Relaxed structures from a DFT study of these cases:
- interstitial N in Al (Fm-3m)
- a neutral Al vacancy in Al (Fm-3m)
- N trapped at a vacancy in Al (Fm-3m)
- N migration by the interstitial mechanism in Al (Fm-3m)

They can include metastable forms, forms that only their symmetry keeps from distorting, and reference structures, such as a clean host or a free molecule. Many lattices were held, and may come from another functional. Learned potentials proposed many of the starting structures, and made any amorphous part.

A supercell (108 Al and 1 N atoms), relaxed in r2SCAN:
109
Lattice="0 0 11.9586 11.9586 0 0 0 11.9586 0" pbc="T T T"
Al 4.064 1.914 1.918
Al 1.916 4.063 1.921
Al 7.986 1.991 1.991
Al 11.915 1.988 1.988
Al 6.024 3.99 1.988
Al 9.953 3.988 1.991
Al 3.992 6.023 1.988
Al 7.981 5.983 1.994
Al 11.943 5.995 1.997
Al 1.991 7.985 1.991
Al 5.984 7.981 1.994
Al 9.955 7.983 1.987
Al 3.989 9.952 1.991
Al 7.984 9.954 1.987
Al 11.954 9.957 1.994
Al 1.989 11.915 1.988
Al 5.996 11.942 1.997
Al 9.958 11.954 1.994
N 2.991 2.989 2.985
Al 6.024 1.988 3.991
Al 9.953 1.991 3.989
Al 7.985 3.988 3.989
Al 11.914 3.992 3.992
Al 1.988 6.024 3.992
Al 5.993 5.993 3.983
Al 9.957 5.984 3.986
Al 3.989 7.985 3.989
Al 7.983 7.983 3.993
Al 11.954 7.981 3.986
Al 1.991 9.953 3.989
Al 5.984 9.957 3.986
Al 9.956 9.955 3.993
Al 3.992 11.914 3.992
Al 11.946 11.945 3.983
Al 7.981 11.954 3.986
Al 1.919 1.921 4.062
Al 4.06 4.061 4.062
Al 3.992 1.988 6.024
Al 7.981 1.993 5.984
Al 11.944 1.997 5.994
Al 1.988 3.991 6.025
Al 5.994 3.982 5.994
Al 9.957 3.986 5.984
Al 3.983 5.994 5.994
Al 7.982 5.99 5.99
Al 11.951 5.988 5.988
Al 1.994 7.981 5.985
Al 5.99 7.982 5.99
Al 9.964 7.974 5.984
Al 3.986 9.957 5.985
Al 7.975 9.964 5.984
Al 11.949 9.956 5.99
Al 1.997 11.945 5.993
Al 9.956 11.948 5.99
Al 5.988 11.95 5.988
Al 1.991 1.991 7.985
Al 5.985 1.994 7.981
Al 9.955 1.987 7.984
Al 3.989 3.989 7.985
Al 7.984 3.992 7.984
Al 11.954 3.986 7.981
Al 1.994 5.984 7.981
Al 5.99 5.99 7.983
Al 9.964 5.984 7.974
Al 3.993 7.983 7.984
Al 7.979 7.978 7.979
Al 11.954 7.974 7.974
Al 1.987 9.955 7.984
Al 5.984 9.964 7.974
Al 9.96 9.96 7.978
Al 11.948 11.948 7.983
Al 3.986 11.954 7.981
Al 7.975 11.954 7.974
Al 3.989 1.991 9.953
Al 7.984 1.986 9.955
Al 11.955 1.994 9.958
Al 1.991 3.988 9.953
Al 5.984 3.986 9.958
Al 9.955 3.992 9.955
Al 3.986 5.983 9.958
Al 7.974 5.983 9.964
Al 11.949 5.989 9.957
Al 1.987 7.983 9.955
Al 5.984 7.973 9.964
Al 9.96 7.978 9.96
Al 3.993 9.954 9.954
Al 7.979 9.96 9.96
Al 11.955 9.964 9.964
Al 5.99 11.948 9.956
Al 1.994 11.954 9.958
Al 9.965 11.954 9.964
Al 1.989 1.988 11.915
Al 5.994 1.996 11.944
Al 3.991 3.99 11.915
Al 11.945 3.983 11.945
Al 1.997 5.993 11.945
Al 9.956 5.99 11.948
Al 11.949 7.982 11.948
Al 5.99 9.955 11.948
Al 3.983 11.943 11.944
Al 7.983 11.948 11.948
Al 9.958 1.994 11.954
Al 7.981 3.985 11.954
Al 5.988 5.988 11.951
Al 3.986 7.981 11.954
Al 7.974 7.973 11.954
Al 1.994 9.957 11.954
Al 9.965 9.964 11.954
Al 11.95 11.95 11.951

A supercell (107 Al and 1 N atoms), relaxed in r2SCAN:
108
Lattice="0 0 11.9586 11.9586 0 0 0 11.9586 0" pbc="T T T"
Al 4.016 4.02 0.005
Al 3.989 7.963 0
Al 9.931 9.935 0.004
Al 5.987 9.962 0
N 1.017 0.97 0.898
Al 4.036 2.003 2.001
Al 7.961 1.995 1.995
Al 11.915 2.039 2.019
Al 1.998 4.027 1.992
Al 5.995 3.994 1.999
Al 9.962 3.989 1.987
Al 3.99 5.987 1.994
Al 7.964 5.986 1.999
Al 11.955 5.99 1.996
Al 1.994 7.961 1.989
Al 5.991 7.959 2.003
Al 9.957 7.957 1.999
Al 11.948 9.916 2
Al 4 9.951 1.994
Al 7.964 9.961 1.993
Al 2.063 11.89 2.043
Al 5.99 11.956 1.989
Al 9.925 11.953 1.99
Al 3.997 0.002 3.995
Al 7.969 -0.001 3.995
Al 1.995 1.992 4.009
Al 5.988 1.993 3.993
Al 9.96 1.99 3.991
Al 0.002 3.992 3.992
Al 3.996 3.997 3.997
Al 7.965 3.993 3.997
Al 1.994 5.983 3.995
Al 5.981 5.982 3.995
Al 9.958 5.986 3.997
Al 0 7.964 3.992
Al 3.995 7.961 3.999
Al 7.969 7.97 3.994
Al 1.99 9.955 3.994
Al 5.99 9.956 3.999
Al 9.954 9.955 3.997
Al -0.001 11.955 4.008
Al 1.993 -0.001 5.993
Al 9.975 -0.001 5.99
Al -0.001 1.993 5.986
Al 3.984 1.993 5.981
Al 7.964 1.998 5.98
Al 1.994 3.976 5.99
Al 5.984 3.992 5.976
Al 9.957 3.994 5.983
Al 3.991 5.981 5.979
Al 7.966 5.985 5.983
Al 11.953 5.987 5.979
Al 1.999 7.974 5.996
Al 5.989 7.963 5.981
Al 9.959 7.967 5.975
Al -0.001 9.967 5.981
Al 3.994 9.956 5.986
Al 7.97 9.96 5.978
Al 5.976 11.952 5.996
Al 0.022 0.002 8.003
Al 3.964 0 7.987
Al 1.99 1.97 8.003
Al 5.986 1.998 7.96
Al 9.952 1.995 7.954
Al 3.991 3.994 7.965
Al 7.969 3.992 7.965
Al 11.956 4 7.954
Al 1.999 5.988 7.959
Al 5.984 5.987 7.962
Al 9.958 5.981 7.965
Al 3.992 7.971 7.966
Al 7.963 7.966 7.962
Al 11.953 7.963 7.959
Al 1.992 9.986 7.986
Al 5.979 9.959 7.967
Al 9.957 9.959 7.964
Al 7.961 11.951 7.958
Al 9.95 0.005 9.945
Al 11.93 2.021 9.904
Al 1.987 3.997 9.949
Al 5.988 0 9.96
Al 3.978 1.958 9.958
Al 7.965 1.993 9.955
Al 5.979 3.989 9.95
Al 9.955 3.997 9.957
Al 0 5.986 9.956
Al 3.994 5.989 9.952
Al 7.966 5.984 9.957
Al 1.992 7.963 9.96
Al 5.97 7.981 9.958
Al 9.962 7.971 9.951
Al 0.034 9.97 9.956
Al 3.963 9.988 9.963
Al 7.961 9.957 9.952
Al 2.104 2.1 11.883
Al 1.997 9.921 11.945
Al 11.85 11.847 11.875
Al 4.029 11.953 11.944
Al 6 1.999 11.955
Al 9.92 1.996 11.951
Al 7.963 3.991 11.956
Al 11.954 4.03 11.951
Al 1.995 5.987 11.951
Al 5.995 5.992 11.952
Al 9.959 5.987 11.957
Al 11.952 7.95 11.956
Al 7.958 7.956 11.951
Al 7.963 11.956 11.951
